Relaxed structures from a DFT study of the aqueous cleavage of the Si-O bond of Si(OSiH3)2(OH)-OSiH3 (a cluster model of SiO2) by water (helped by H2SO4); 3 further explicit waters, its parts already together

They can include metastable forms and fragments. Learned potentials proposed many of the starting structures.

The reactants' complex (20 H, 12 O, 1 S and 4 Si atoms, singlet), relaxed in B3LYP-D4 in a continuum of water:
37
pbc="F F F"
O 0.764 -0.451 1.189
Si -0.614 0.365 1.521
O -0.317 1.807 2.168
Si 0.648 2.982 2.808
O -1.485 0.575 0.153
Si -2.196 1.812 -0.71
O -1.456 -0.561 2.541
Si -2.444 -1.869 2.74
O 2.538 -1.947 -1.717
O 0.724 1.502 -1.934
S 2.159 1.749 -1.319
O 3.092 1.929 -2.421
O 1.981 2.905 -0.464
O 2.486 0.522 -0.544
O 0.671 -2.703 -0.15
O -1.434 -1.846 -1.378
O 0.428 -0.743 -3.174
H 1.437 -0.031 0.577
H 0.456 4.228 2.036
H 2.064 2.552 2.761
H 0.238 3.197 4.216
H -3.577 1.989 -0.201
H -1.442 3.069 -0.533
H -2.242 1.399 -2.127
H -3.497 -1.859 1.697
H -1.643 -3.111 2.629
H -3.053 -1.774 4.084
H 1.204 -1.29 -2.936
H 2.722 -1.06 -1.322
H -0.187 -2.515 -0.668
H -0.317 -1.165 -2.693
H 1.452 -2.515 -0.797
H 0.715 -1.936 0.507
H -2.257 -2.351 -1.475
H -1.651 -1.054 -0.844
H 0.648 0.613 -2.442
H 3.385 -2.415 -1.779

The products' complex (20 H, 12 O, 1 S and 4 Si atoms, singlet), relaxed in B3LYP-D4 in a continuum of water:
37
pbc="F F F"
O 0.957 0.408 -0.477
Si 0.385 1.152 0.863
O 0.111 2.698 0.491
Si 0.454 4.035 -0.415
O 1.414 0.984 2.092
Si 2.814 0.458 2.786
O -2.848 0.545 -0.582
Si -3.032 1.753 -1.715
O -1.032 0.482 1.366
O -0.41 -0.289 -2.624
S -0.869 -1.806 -2.509
O 0.324 -2.616 -2.3
O -1.767 -1.856 -1.326
O -1.57 -2.055 -3.747
O 2.257 -1.837 -0.397
O -1.173 -2.114 1.199
O 1.122 -3.106 1.832
H 1.527 -0.426 -0.378
H 1.506 4.824 0.269
H 0.926 3.626 -1.757
H -0.783 4.838 -0.531
H 2.559 -0.835 3.463
H 3.853 0.281 1.744
H 3.248 1.47 3.774
H -3.956 2.741 -1.115
H -1.737 2.41 -2.01
H -3.598 1.193 -2.965
H -1.801 0.614 0.746
H -1.099 -1.124 1.407
H 0.103 0.014 -1.808
H 1.979 -2.306 0.419
H 1.705 -2.239 -1.1
H -2.55 -0.343 -0.899
H -1.324 -2.146 0.2
H -0.276 -2.547 1.434
H 1.167 -4.076 1.861
H 1.414 -2.805 2.71

An intermediate (20 H, 12 O, 1 S and 4 Si atoms, singlet), relaxed in B3LYP-D4 in a continuum of water:
37
pbc="F F F"
O 0.689 -0.119 -1.223
Si 0.003 0.933 -0.128
O 0.462 2.507 -0.137
Si -0.068 4.029 -0.479
O -1.381 0.498 0.63
Si -1.847 -0.154 2.07
O 1.075 0.503 1.185
Si 1.957 1.522 2.152
O -1.238 1.389 -1.629
O -0.351 -2.4 -2.003
S -1.106 -3.231 -0.877
O -0.139 -3.458 0.211
O -2.234 -2.414 -0.432
O -1.484 -4.457 -1.55
O 1.706 -1.99 1.234
O -3.172 -0.325 -1.948
O 3.162 -1.39 -0.827
H 1.599 -0.44 -1.037
H -1.447 4.224 0.029
H 0.851 4.971 0.199
H -0.037 4.274 -1.941
H -3.298 -0.429 1.983
H -1.113 -1.403 2.372
H -1.6 0.822 3.161
H 3.031 2.201 1.391
H 1.088 2.532 2.8
H 2.571 0.664 3.194
H -0.814 1.475 -2.498
H -2.008 0.739 -1.751
H -0.014 -1.506 -1.676
H 0.934 -2.536 0.853
H 2.388 -1.927 0.49
H 1.387 -1.02 1.32
H -2.904 -1.103 -1.404
H -4.004 -0.016 -1.559
H 3.362 -2.042 -1.518
H 3.995 -0.921 -0.657

An intermediate (20 H, 12 O, 1 S and 4 Si atoms, singlet), relaxed in B3LYP-D4 in a continuum of water:
37
pbc="F F F"
O 1.023 -0.232 -0.993
Si 0.098 0.616 0.101
O 0.406 2.204 0.337
Si -0.229 3.712 0.11
O -1.045 -0.14 0.981
Si -1.559 -0.571 2.481
O 1.403 0.263 1.431
Si 2.27 1.421 2.314
O -1.13 0.931 -1.199
O 0.193 -2.31 -2.395
S -0.119 -3.47 -1.343
O 1.067 -3.586 -0.488
O -1.296 -3.035 -0.586
O -0.351 -4.632 -2.178
O 1.881 -2.167 1.677
O -2.851 -0.954 -1.464
O -0.289 1.779 -3.501
H 1.913 -0.489 -0.706
H -1.615 3.762 0.63
H 0.63 4.656 0.858
H -0.221 4.054 -1.332
H -3.001 -0.889 2.387
H -0.817 -1.761 2.96
H -1.35 0.551 3.428
H 3.112 2.224 1.407
H 1.33 2.264 3.076
H 3.112 0.622 3.232
H -0.797 1.241 -2.105
H -1.839 0.202 -1.338
H 0.482 -1.477 -1.914
H 1.537 -2.659 0.887
H 1.403 -2.533 2.439
H 1.62 -0.769 1.572
H -3.109 -1.105 -2.386
H -2.351 -1.762 -1.195
H 0.525 1.325 -3.774
H -0.035 2.712 -3.41
